Relaxed structures: Fd-3m Ca2Nb2O7(110) on R-3c LaAlO3(11-20)

1 cell of Ca2Nb2O7(110) on 2 of LaAlO3(11-20), with [1-10] along [2-201]; the film is strained by +2.7% and +2.4% in the plane and −1.3% along its normal. The learned potential PET-MAD placed the film on the substrate, for up to three pairs of terminations. DFT then relaxed up to 6 Å on each side of the interface, with the rest of the substrate held and the rest of the film rigid, and the same atoms of each slab alone.

The interface (28 Al, 20 Ca, 28 La, 20 Nb and 154 O atoms), relaxed in r2SCAN+rVV10:
250
Lattice="-0.0204 7.5582 0 -10.6788 0 0 0 0 51.84" pbc="T T F"
O -7.018 0.018 6.726
O -1.679 0.018 6.726
O -9.016 3.761 6.722
O -3.677 3.761 6.722
O -10.692 5.671 7.629
La -8.026 5.672 7.649
O -5.353 5.671 7.629
La -2.687 5.672 7.649
La -8.016 1.891 7.69
La -2.677 1.891 7.69
O -5.345 1.888 7.754
O -0.005 1.888 7.754
Al -10.479 3.797 7.816
Al -5.139 3.797 7.816
Al -5.572 7.542 7.817
Al -0.233 7.542 7.817
O -6.788 3.825 8.826
O -1.448 3.825 8.826
O -9.264 7.513 8.835
O -3.925 7.513 8.835
O -9.502 3.83 9.325
O -4.162 3.83 9.325
O -6.55 7.504 9.326
O -1.21 7.504 9.326
O -8.012 1.89 10.309
O -2.673 1.89 10.309
Al -8.012 0.007 10.413
Al -2.673 0.007 10.413
La -5.344 1.89 10.416
La -0.005 1.89 10.416
Al -8.017 3.771 10.412
Al -2.678 3.771 10.412
La -5.354 5.671 10.436
La -0.015 5.671 10.436
O -8.025 5.668 10.504
O -2.686 5.668 10.504
O -9.459 0.08 11.629
O -4.12 0.08 11.629
O -6.569 3.7 11.627
O -1.229 3.7 11.627
O -6.806 0.086 11.895
O -1.466 0.086 11.895
O -9.224 3.691 11.895
O -3.884 3.691 11.895
O -5.355 5.669 12.94
O -0.015 5.669 12.94
Al -5.339 0 13.09
Al 0 0 13.09
La -8.014 1.89 13.09
La -2.675 1.89 13.09
Al -5.35 3.779 13.09
Al -0.01 3.779 13.09
La -8.024 5.669 13.09
La -2.685 5.669 13.09
O -5.345 1.89 13.241
O -0.005 1.89 13.241
O -6.76 3.885 14.352
O -1.42 3.885 14.352
O -9.289 7.452 14.352
O -3.95 7.452 14.352
O -9.43 3.885 14.503
O -4.09 3.885 14.503
O -6.619 7.452 14.503
O -1.28 7.452 14.503
O -8.014 1.89 15.615
O -2.675 1.89 15.615
Al -8.009 0 15.765
Al -2.67 0 15.765
La -5.345 1.89 15.765
La -0.005 1.89 15.765
Al -8.019 3.779 15.765
Al -2.68 3.779 15.765
La -5.355 5.669 15.765
La -0.015 5.669 15.765
O -8.024 5.669 15.915
O -2.685 5.669 15.915
O -9.419 0.106 17.027
O -4.08 0.106 17.027
O -6.609 3.673 17.027
O -1.27 3.673 17.027
O -6.75 0.106 17.178
O -1.41 0.106 17.178
O -9.279 3.673 17.178
O -3.939 3.673 17.178
O -5.355 5.669 18.289
O -0.015 5.669 18.289
Al -5.339 0 18.44
Al 0 0 18.44
La -8.014 1.89 18.44
La -2.675 1.89 18.44
Al -5.35 3.779 18.44
Al -0.01 3.779 18.44
La -8.024 5.669 18.44
La -2.685 5.669 18.44
O -5.345 1.89 18.59
O -0.005 1.89 18.59
O -6.825 3.848 19.632
O -1.486 3.834 19.633
O -9.245 7.471 19.645
O -3.909 7.476 19.661
O -9.492 3.862 19.936
O -4.133 3.865 19.912
O -6.593 7.497 19.882
O -1.238 7.514 19.927
La -10.675 1.885 21.095
O -8.066 1.9 21.055
La -5.347 1.865 21.063
O -2.713 1.886 21.1
Al -8.03 3.808 21.148
Al -2.668 3.807 21.118
La -10.674 5.67 21.146
La -5.382 5.678 21.109
Al -8.043 7.534 21.125
Al -2.699 7.538 21.137
O -8.01 5.668 21.203
O -2.614 5.68 21.201
O -9.512 0.033 22.228
O -6.538 3.707 22.186
O -1.177 3.715 22.219
O -4.157 7.513 22.27
O -6.801 0.062 22.598
O -3.837 3.867 22.681
O -1.475 0.048 22.777
O -9.198 3.799 22.817
O -5.122 1.954 23.632
Al -5.495 3.752 23.597
Al -5.27 0.087 23.686
Al -0.2 3.771 23.731
Al -10.519 7.553 23.73
O -5.415 5.625 23.759
O -0.087 5.668 23.835
La -8.02 1.838 23.871
O -10.671 1.898 23.901
La -2.676 1.908 23.851
La -2.699 5.658 23.872
La -7.89 5.74 24.166
O -1.705 3.757 24.815
O -6.769 3.589 24.899
O -3.911 7.448 24.947
O -9.122 7.534 24.856
O -6.385 0.324 25.199
Nb -5.287 7.112 26.479
O -6.554 5.75 26.585
Ca -5.486 3.658 26.84
O -3.889 5.644 26.857
O -4.195 1.46 27.023
O -9.869 3.544 28.338
O -5.892 7.519 28.346
Ca -8.177 5.378 28.428
O -2.37 7.377 28.436
Ca -8.273 1.663 28.534
O -6.815 3.428 28.497
O -3.506 3.589 28.481
Nb -3.139 1.648 28.566
Nb -3.013 5.525 28.571
O -9.218 7.279 28.675
O -1.442 2.153 29.489
O -1.406 5.032 29.507
Nb -0.118 3.542 29.881
O -4.227 5.835 29.9
O -4.214 1.342 30.007
Ca -0.245 7.342 30.026
Nb -5.777 7.36 30.234
Ca -5.597 3.576 30.35
O -6.912 5.885 30.542
O -6.926 1.206 30.609
O -9.551 2.087 30.573
O -9.539 4.973 30.601
Nb -8.337 1.845 32.022
O -0.852 3.544 31.973
O -7.505 3.554 32.005
Nb -8.415 5.559 32.018
O -4.881 7.324 31.986
O -8.96 7.353 32.027
O -1.582 7.351 31.957
Ca -2.821 1.719 32.082
O -4.16 3.581 32.074
Ca -2.873 5.465 32.099
O -6.922 1.212 33.368
O -9.581 2.112 33.385
O -9.593 4.996 33.38
O -6.922 5.907 33.358
Ca -5.605 3.626 33.779
Nb -5.702 7.393 33.751
Ca -0.281 7.399 33.807
Nb -0.372 3.58 33.853
O -4.241 1.213 34.205
O -1.579 2.122 34.213
O -1.592 4.989 34.215
O -4.251 5.889 34.191
Ca -8.296 1.713 35.606
Nb -3.045 1.779 35.633
O -10.174 3.548 35.606
O -6.942 3.571 35.607
O -3.645 3.565 35.613
Ca -8.287 5.443 35.617
Nb -3.014 5.637 35.603
O -9.58 7.348 35.608
O -6.269 7.33 35.608
O -2.2 7.341 35.607
O -4.244 1.217 37.013
O -1.573 2.128 36.991
O -1.593 4.992 37.001
O -4.252 5.892 37.017
Ca -5.61 3.62 37.44
Nb -0.353 3.613 37.384
Ca -0.276 7.405 37.412
Nb -5.721 7.359 37.486
O -6.922 1.21 37.848
O -9.58 2.11 37.824
O -9.591 4.992 37.838
O -6.928 5.901 37.846
Ca -2.937 1.664 39.249
Nb -8.343 1.858 39.236
O -7.53 3.562 39.24
O -4.23 3.569 39.241
O -0.92 3.551 39.241
Ca -2.967 5.492 39.239
O -8.994 7.344 39.246
O -4.845 7.327 39.239
O -1.613 7.35 39.24
Nb -8.395 5.558 39.266
O -6.9 1.238 40.628
O -9.558 4.998 40.647
O -6.902 5.865 40.641
O -9.556 2.093 40.657
Ca -5.684 3.588 40.919
Nb -5.785 7.356 40.932
Ca -0.249 7.381 41.181
Nb -0.197 3.554 41.316
O -4.283 1.298 41.393
O -4.293 5.829 41.389
O -1.477 2.106 41.707
O -1.5 4.958 41.706
O -9.266 7.341 42.634
Nb -3.073 5.588 42.745
O -2.256 7.326 42.724
Nb -3.094 1.63 42.763
Ca -8.258 1.707 42.843
O -6.821 3.576 42.847
Ca -8.29 5.416 42.843
O -6.194 7.347 42.827
O -9.918 3.554 42.857
O -3.474 3.537 43.036
O -3.946 1.125 44.338
O -4.029 5.878 44.322
Ca -5.531 3.678 44.525
Nb -5.646 7.353 44.628
O -6.498 1.3 45.142
O -6.552 5.86 45.153

The strained slab of Fd-3m Ca2Nb2O7(110) alone (20 Ca, 20 Nb and 70 O atoms), relaxed in r2SCAN+rVV10:
110
Lattice="-0.0204 7.5582 0 -10.6788 0 0 0 0 33.6" pbc="T T F"
O -6.464 1.223 7.196
O -6.526 5.801 7.355
Nb -5.621 7.307 7.803
Ca -5.482 3.412 7.909
O -4.002 1.257 8.147
O -3.946 6.007 8.093
O -3.451 3.599 9.417
O -9.874 3.57 9.527
Ca -8.222 1.662 9.624
O -6.762 3.507 9.592
Ca -8.181 5.43 9.56
O -6.2 7.388 9.6
Nb -3.059 1.574 9.718
Nb -3.089 5.523 9.676
O -2.265 7.375 9.741
O -9.249 7.311 9.787
O -1.46 2.185 10.727
O -1.444 5.029 10.692
O -4.29 5.829 11.028
O -4.272 1.321 11.073
Nb -0.148 3.605 11.055
Ca -0.249 7.346 11.202
Ca -5.643 3.584 11.532
Nb -5.788 7.352 11.5
O -6.911 1.233 11.816
O -9.55 2.112 11.754
O -9.548 5.018 11.782
O -6.915 5.885 11.788
Ca -2.811 1.728 13.249
Nb -8.374 1.856 13.197
O -7.527 3.571 13.2
O -4.178 3.579 13.234
O -0.859 3.576 13.173
Nb -8.434 5.56 13.222
O -4.851 7.339 13.184
O -8.961 7.367 13.22
O -1.585 7.358 13.153
Ca -2.833 5.441 13.252
O -6.934 1.224 14.569
O -9.593 2.124 14.585
O -9.606 5.008 14.581
O -6.934 5.919 14.559
Ca -5.617 3.638 14.98
Nb -5.714 7.404 14.952
Ca -0.293 7.411 15.008
Nb -0.384 3.592 15.053
O -4.254 1.225 15.406
O -1.591 2.134 15.414
O -1.605 5.001 15.416
O -4.263 5.901 15.392
Ca -8.308 1.725 16.807
Nb -3.057 1.791 16.834
O -10.186 3.56 16.807
O -6.954 3.583 16.808
O -3.657 3.577 16.814
Ca -8.299 5.455 16.817
Nb -3.026 5.649 16.804
O -6.282 7.342 16.808
O -9.592 7.36 16.809
O -2.213 7.354 16.808
O -4.256 1.229 18.214
O -1.585 2.14 18.192
O -1.605 5.003 18.202
O -4.264 5.904 18.218
Ca -5.623 3.632 18.641
Nb -0.365 3.625 18.585
Ca -0.288 7.417 18.613
Nb -5.734 7.371 18.686
O -6.934 1.222 19.049
O -9.593 2.122 19.025
O -9.603 5.004 19.039
O -6.94 5.913 19.046
Nb -8.355 1.87 20.437
O -7.542 3.574 20.441
O -4.242 3.581 20.442
O -0.932 3.563 20.441
Ca -2.979 5.504 20.44
O -4.857 7.339 20.44
O -9.006 7.356 20.447
O -1.625 7.362 20.441
Ca -2.949 1.676 20.45
Nb -8.407 5.57 20.467
O -6.913 1.25 21.829
O -9.57 5.01 21.848
O -6.915 5.877 21.842
O -9.568 2.105 21.858
Ca -5.697 3.6 22.119
Nb -5.797 7.368 22.133
Ca -0.261 7.393 22.382
Nb -0.209 3.566 22.517
O -4.295 1.31 22.594
O -4.305 5.841 22.589
O -1.489 2.118 22.908
O -1.512 4.97 22.906
O -9.279 7.353 23.834
Nb -3.085 5.6 23.945
O -2.268 7.338 23.925
Nb -3.107 1.642 23.964
Ca -8.27 1.719 24.043
O -6.833 3.588 24.048
Ca -8.302 5.428 24.044
O -6.206 7.359 24.027
O -9.93 3.566 24.058
O -3.486 3.549 24.237
O -3.958 1.137 25.539
O -4.042 5.89 25.523
Ca -5.543 3.69 25.726
Nb -5.658 7.365 25.829
O -6.511 1.312 26.343
O -6.564 5.872 26.354

The interface (28 Al, 20 Ca, 28 La, 20 Nb and 154 O atoms), relaxed in r2SCAN+rVV10:
250
Lattice="-0.0204 7.5582 0 -10.6788 0 0 0 0 51.84" pbc="T T F"
O -9.022 0.021 6.7
O -3.682 0.021 6.7
O -9.048 3.772 6.745
O -3.709 3.772 6.745
O -5.52 5.679 7.547
O -0.18 5.679 7.547
La -8.076 1.896 7.688
O -5.452 1.883 7.714
La -2.736 1.896 7.688
O -0.112 1.883 7.714
La -8.083 5.682 7.669
La -2.744 5.682 7.669
Al -10.54 3.81 7.814
Al -5.201 3.81 7.814
Al -10.53 7.535 7.792
Al -5.19 7.535 7.792
O -6.767 3.824 8.897
O -1.428 3.824 8.897
O -6.718 7.517 8.975
O -1.378 7.517 8.975
O -9.435 7.45 9.217
O -4.096 7.45 9.217
O -9.489 3.871 9.286
O -4.15 3.871 9.286
O -8.032 1.891 10.288
O -2.693 1.891 10.288
Al -8.014 0.006 10.412
Al -2.675 0.006 10.412
La -5.359 1.877 10.415
La -0.02 1.877 10.415
Al -8.011 3.773 10.411
Al -2.672 3.773 10.411
La -5.397 5.689 10.439
La -0.058 5.689 10.439
O -7.969 5.666 10.531
O -2.629 5.666 10.531
O -6.587 3.672 11.655
O -1.248 3.672 11.655
O -9.346 0.093 11.765
O -6.683 0.099 11.759
O -4.007 0.093 11.765
O -1.344 0.099 11.759
O -9.243 3.693 11.875
O -3.903 3.693 11.875
O -5.355 5.669 12.939
O -0.015 5.669 12.939
Al -5.339 0 13.09
Al 0 0 13.09
La -8.014 1.89 13.09
La -2.675 1.89 13.09
Al -5.35 3.779 13.09
Al -0.01 3.779 13.09
La -8.024 5.669 13.09
La -2.685 5.669 13.09
O -5.345 1.89 13.24
O -0.005 1.89 13.24
O -6.76 3.885 14.352
O -1.42 3.885 14.352
O -9.289 7.452 14.352
O -3.95 7.452 14.352
O -9.43 3.885 14.502
O -4.09 3.885 14.502
O -6.619 7.452 14.502
O -1.28 7.452 14.502
O -8.014 1.89 15.614
O -2.675 1.89 15.614
Al -8.009 0 15.764
Al -2.67 0 15.764
La -5.345 1.89 15.764
La -0.005 1.89 15.764
Al -8.019 3.779 15.764
Al -2.68 3.779 15.764
La -5.355 5.669 15.764
La -0.015 5.669 15.764
O -8.024 5.669 15.915
O -2.685 5.669 15.915
O -9.419 0.106 17.026
O -4.08 0.106 17.026
O -6.609 3.673 17.026
O -1.27 3.673 17.026
O -6.75 0.106 17.177
O -1.41 0.106 17.177
O -9.279 3.673 17.177
O -3.939 3.673 17.177
O -5.355 5.669 18.289
O -0.015 5.669 18.289
Al -5.339 0 18.439
Al 0 0 18.439
La -8.014 1.89 18.439
La -2.675 1.89 18.439
Al -5.35 3.779 18.439
Al -0.01 3.779 18.439
La -8.024 5.669 18.439
La -2.685 5.669 18.439
O -5.345 1.89 18.59
O -0.005 1.89 18.59
O -3.991 3.895 19.746
O -9.265 7.443 19.669
O -3.929 7.465 19.685
O -9.351 3.904 19.768
O -6.675 3.877 19.802
O -1.341 3.867 19.788
O -6.605 7.455 19.877
O -1.26 7.464 19.895
O -8.021 1.89 20.924
O -2.618 1.881 21.028
Al -8.024 0.012 21.148
Al -2.669 0.001 21.121
La -10.673 1.912 21.105
La -5.439 1.872 21.127
Al -2.679 3.783 21.095
La -10.673 5.652 21.119
La -5.375 5.657 21.066
Al -8.036 3.77 21.169
O -8.003 5.673 21.289
O -2.664 5.679 21.258
O -9.53 0.047 22.254
O -4.111 0.051 22.323
O -9.483 3.729 22.308
O -4.066 3.671 22.27
O -6.812 0.129 22.608
O -6.769 3.657 22.603
O -1.429 3.746 22.629
O -1.459 0.075 22.722
Al -5.208 3.764 23.609
O -5.408 5.621 23.602
Al -10.543 0.07 23.74
Al -5.345 7.521 23.707
O -5.351 1.919 23.847
La -2.734 1.949 23.795
Al -10.48 3.747 23.777
La -2.721 5.692 23.758
La -8.06 5.727 23.891
O -0.167 5.652 23.86
O -0.19 1.932 24.03
La -7.872 1.836 24.431
O -3.835 3.906 24.841
O -9.159 7.543 24.849
O -3.845 0.093 24.922
O -8.999 3.818 24.88
O -6.352 7.322 25.361
Nb -5.058 0.649 26.462
O -6.177 2.161 26.472
O -3.473 1.89 26.94
Ca -4.738 4.073 26.913
O -3.754 6.334 27.117
O -5.536 0.277 28.327
O -2.84 4.133 28.331
Ca -7.694 2.44 28.437
O -9.412 4.237 28.389
O -1.755 0.347 28.458
O -6.278 4.34 28.486
Ca -7.79 6.093 28.529
Nb -2.493 2.182 28.57
Nb -2.634 6.138 28.566
O -8.689 0.494 28.666
O -0.907 2.688 29.571
O -0.987 5.598 29.636
O -3.724 1.899 29.878
Nb -10.341 4.227 29.927
O -3.765 6.417 29.973
Ca -10.38 0.467 30.053
Nb -5.288 0.41 30.246
Ca -5.186 4.265 30.411
O -6.401 1.881 30.571
O -9.041 2.759 30.612
O -9.052 5.65 30.621
O -6.441 6.536 30.623
O -4.395 0.442 31.99
O -1.066 0.402 31.987
Nb -7.856 2.472 32.03
O -7.018 4.196 32.042
O -0.357 4.188 32.011
O -8.44 0.434 32.055
Ca -2.386 2.271 32.12
O -3.674 4.164 32.077
Ca -2.283 5.999 32.057
Nb -7.927 6.188 32.068
O -6.429 1.836 33.397
O -9.088 2.736 33.413
O -9.101 5.619 33.409
O -6.429 6.53 33.387
Ca -10.447 0.464 33.836
Nb -5.189 0.458 33.78
Ca -5.112 4.249 33.809
Nb -10.558 4.203 33.882
O -3.748 1.836 34.234
O -1.086 2.745 34.242
O -1.099 5.612 34.244
O -3.758 6.513 34.22
O -9.066 0.413 35.637
O -5.756 0.395 35.637
O -1.687 0.406 35.636
Ca -7.803 2.336 35.635
O -9.681 4.171 35.635
O -6.449 4.194 35.636
O -3.152 4.188 35.642
Ca -7.794 6.066 35.646
Nb -2.521 6.26 35.632
Nb -2.552 2.402 35.663
O -3.751 1.84 37.042
O -1.08 2.751 37.02
O -1.1 5.615 37.03
O -3.759 6.515 37.046
Ca -10.441 0.47 37.441
Nb -10.539 4.237 37.413
Nb -5.208 0.424 37.514
Ca -5.117 4.243 37.469
O -6.429 1.833 37.877
O -9.088 2.733 37.853
O -9.098 5.616 37.867
O -6.435 6.524 37.875
O -8.481 0.409 39.275
O -4.331 0.392 39.268
O -1.1 0.415 39.269
Ca -2.444 2.287 39.278
Nb -7.85 2.481 39.265
O -7.037 4.186 39.269
O -3.737 4.192 39.27
O -0.427 4.174 39.27
Ca -2.474 6.115 39.268
Nb -7.902 6.181 39.295
O -6.407 1.861 40.657
O -9.063 2.717 40.686
O -9.065 5.621 40.676
O -6.41 6.489 40.67
Ca -5.191 4.211 40.948
Nb -5.271 0.421 40.961
Ca -10.414 0.446 41.21
Nb -10.383 4.178 41.345
O -3.79 1.921 41.422
O -3.8 6.452 41.418
O -0.984 2.729 41.736
O -1.007 5.581 41.734
O -8.753 0.406 42.663
O -1.743 0.391 42.753
Nb -2.601 2.253 42.792
Nb -2.58 6.212 42.774
O -5.68 0.412 42.856
Ca -7.765 2.33 42.871
O -9.425 4.177 42.886
O -6.327 4.199 42.877
Ca -7.797 6.039 42.872
O -2.981 4.16 43.065
O -3.453 1.749 44.367
O -3.536 6.502 44.351
Ca -5.038 4.301 44.554
Nb -5.132 0.418 44.657
O -6.005 1.923 45.171
O -6.059 6.483 45.182

The interface (28 Al, 20 Ca, 28 La, 20 Nb and 154 O atoms), relaxed in r2SCAN+rVV10:
250
Lattice="-0.0204 7.5582 0 -10.6788 0 0 0 0 51.84" pbc="T T F"
O -8.99 0.021 6.7
O -3.65 0.021 6.7
O -7.043 3.759 6.702
O -1.704 3.759 6.702
La -8.025 5.67 7.641
O -5.355 5.668 7.595
La -2.686 5.67 7.641
O -0.015 5.668 7.595
O -10.682 1.89 7.728
La -8.014 1.893 7.685
O -5.343 1.89 7.728
La -2.674 1.893 7.685
Al -5.569 3.799 7.79
Al -0.229 3.799 7.79
Al -10.48 7.539 7.789
Al -5.141 7.539 7.789
O -6.774 7.505 8.85
O -1.435 7.505 8.85
O -9.275 3.832 8.854
O -3.936 3.832 8.854
O -6.558 3.844 9.279
O -1.219 3.844 9.279
O -9.491 7.489 9.277
O -4.151 7.489 9.277
O -8.014 1.889 10.287
O -2.675 1.889 10.287
Al -8.024 0.007 10.404
Al -2.685 0.007 10.404
La -5.345 1.892 10.409
La -0.006 1.892 10.409
Al -8.004 3.772 10.405
Al -2.665 3.772 10.405
La -5.355 5.67 10.423
La -0.016 5.67 10.423
O -8.023 5.67 10.51
O -2.683 5.67 10.51
O -6.634 0.082 11.697
O -1.295 0.082 11.697
O -9.393 3.697 11.7
O -4.053 3.697 11.7
O -9.291 0.105 11.807
O -3.952 0.105 11.807
O -6.736 3.671 11.806
O -1.396 3.671 11.806
O -5.355 5.669 12.932
O -0.015 5.669 12.932
Al -5.339 0 13.082
Al 0 0 13.082
La -8.014 1.89 13.082
La -2.675 1.89 13.082
Al -5.35 3.779 13.082
Al -0.01 3.779 13.082
La -8.024 5.669 13.082
La -2.685 5.669 13.082
O -5.345 1.89 13.233
O -0.005 1.89 13.233
O -6.76 3.885 14.345
O -1.42 3.885 14.345
O -9.289 7.452 14.345
O -3.95 7.452 14.345
O -9.43 3.885 14.495
O -4.09 3.885 14.495
O -6.619 7.452 14.495
O -1.28 7.452 14.495
O -8.014 1.89 15.607
O -2.675 1.89 15.607
Al -8.009 0 15.757
Al -2.67 0 15.757
La -5.345 1.89 15.757
La -0.005 1.89 15.757
Al -8.019 3.779 15.757
Al -2.68 3.779 15.757
La -5.355 5.669 15.757
La -0.015 5.669 15.757
O -8.024 5.669 15.908
O -2.685 5.669 15.908
O -9.419 0.106 17.019
O -4.08 0.106 17.019
O -6.609 3.673 17.019
O -1.27 3.673 17.019
O -6.75 0.106 17.17
O -1.41 0.106 17.17
O -9.279 3.673 17.17
O -3.939 3.673 17.17
O -5.355 5.669 18.281
O -0.015 5.669 18.281
Al -5.339 0 18.432
Al 0 0 18.432
La -8.014 1.89 18.432
La -2.675 1.89 18.432
Al -5.35 3.779 18.432
Al -0.01 3.779 18.432
La -8.024 5.669 18.432
La -2.685 5.669 18.432
O -5.345 1.89 18.582
O -0.005 1.89 18.582
O -9.293 3.896 19.705
O -3.959 3.9 19.709
O -6.756 7.441 19.712
O -1.421 7.444 19.697
O -1.299 3.86 19.84
O -9.411 7.474 19.842
O -6.626 3.867 19.864
O -4.087 7.468 19.858
O -7.998 1.894 20.996
O -2.701 1.89 20.975
La -0.035 5.681 21.039
La -5.333 1.881 21.11
La -0.015 1.884 21.055
Al -8.039 3.782 21.123
Al -2.738 3.782 21.143
La -5.34 5.674 21.142
Al -7.985 7.556 21.138
Al -2.69 7.554 21.15
O -7.999 5.663 21.287
O -2.699 5.667 21.271
O -1.194 0.081 22.184
O -9.472 3.709 22.223
O -4.225 3.703 22.24
O -6.506 0.079 22.255
O -9.159 0.061 22.709
O -1.536 3.701 22.694
O -3.865 0.071 22.796
O -6.855 3.707 22.854
Al -10.609 3.761 23.531
O -10.676 5.682 23.536
Al -0.148 0.017 23.574
O -10.647 1.874 23.699
Al -5.545 0.025 23.76
Al -5.157 3.746 23.768
O -5.385 5.679 23.819
La -8.061 5.674 23.884
O -5.376 1.875 24.015
La -2.627 5.655 23.999
La -8.056 1.874 24.055
La -2.602 1.908 24.143
O -3.713 3.814 24.844
O -7.086 7.517 24.833
O -9.493 3.826 24.931
O -1.397 7.523 24.882
O -1.216 5.087 26.13
O -1.173 2.369 26.261
Nb -0.017 3.782 26.538
Ca -10.671 0.027 26.819
O -9.056 2.059 26.868
O -9.181 5.5 26.95
O -4.316 7.552 28.333
O -0.252 3.8 28.443
Ca -2.658 1.854 28.488
O -7.507 3.796 28.477
Ca -2.679 5.67 28.458
O -1.279 7.533 28.498
O -8.704 0.012 28.565
Nb -8.221 1.937 28.56
Nb -8.256 5.618 28.583
O -3.665 3.761 28.671
O -6.539 1.442 29.438
O -6.573 6.149 29.458
Nb -5.247 0.012 29.867
O -9.352 2.253 29.976
Ca -5.395 3.803 30.01
O -9.362 5.317 30.016
Ca -10.672 0.011 30.35
Nb -0.197 3.776 30.342
O -3.994 1.433 30.601
O -1.364 2.328 30.603
O -1.379 5.203 30.617
O -4.02 6.098 30.581
Nb -2.874 1.993 32.047
O -9.951 3.766 32.038
O -6.699 3.782 31.967
O -3.406 3.789 32.05
Nb -2.823 5.845 32.022
O -6 7.554 31.987
O -1.986 7.551 32.025
O -9.285 0.002 32.109
Ca -7.976 1.875 32.108
Ca -7.982 5.692 32.115
O -4.048 1.43 33.405
O -1.376 2.341 33.383
O -1.397 5.205 33.393
O -4.055 6.105 33.41
Ca -0.059 0.06 33.804
Ca -5.414 3.833 33.832
Nb -0.156 3.827 33.776
Nb -5.505 0.015 33.878
O -6.725 1.423 34.24
O -9.384 2.324 34.216
O -9.395 5.206 34.23
O -6.732 6.114 34.238
O -8.777 -0.001 35.638
O -1.396 0.005 35.632
Ca -2.741 1.877 35.642
Nb -8.147 2.071 35.628
O -7.333 3.776 35.632
O -4.034 3.782 35.633
O -0.723 3.764 35.633
Ca -2.77 5.706 35.631
O -4.648 7.541 35.631
Nb -8.198 5.771 35.658
O -6.726 1.426 37.026
O -9.385 2.326 37.042
O -9.397 5.209 37.038
O -6.726 6.12 37.016
Nb -5.486 0.048 37.409
Ca -5.409 3.839 37.437
Ca -0.064 0.054 37.465
Nb -0.175 3.794 37.511
O -4.055 6.103 37.849
O -4.045 1.427 37.863
O -1.382 2.335 37.871
O -1.396 5.203 37.873
O -9.363 0.003 39.266
Ca -8.1 1.927 39.264
Nb -2.849 1.992 39.291
O -9.978 3.761 39.264
O -6.746 3.784 39.265
O -3.448 3.778 39.271
Ca -8.09 5.656 39.275
Nb -2.818 5.851 39.261
O -6.073 7.543 39.266
O -2.004 7.555 39.265
O -4.012 1.432 40.672
O -1.356 2.3 40.666
O -1.375 5.231 40.653
O -4.03 6.086 40.682
Ca -0.139 0.022 40.944
Nb -0.239 3.79 40.957
Ca -5.382 3.815 41.206
Nb -5.35 7.547 41.341
O -9.426 2.263 41.414
O -9.437 5.291 41.418
O -6.632 1.392 41.73
O -6.63 6.098 41.732
O -7.389 3.76 42.749
O -3.72 3.775 42.659
Nb -8.206 2.023 42.77
Nb -8.248 5.622 42.788
O -1.274 0.01 42.873
Ca -2.744 1.85 42.868
O -0.648 3.781 42.852
Ca -2.732 5.7 42.867
O -4.392 7.547 42.882
O -8.627 7.529 43.061
O -9.162 2.313 44.347
O -9.099 5.118 44.363
Ca -10.664 0.112 44.55
Nb -0.1 3.787 44.653
O -1.006 2.294 45.178
O -0.973 5.292 45.167
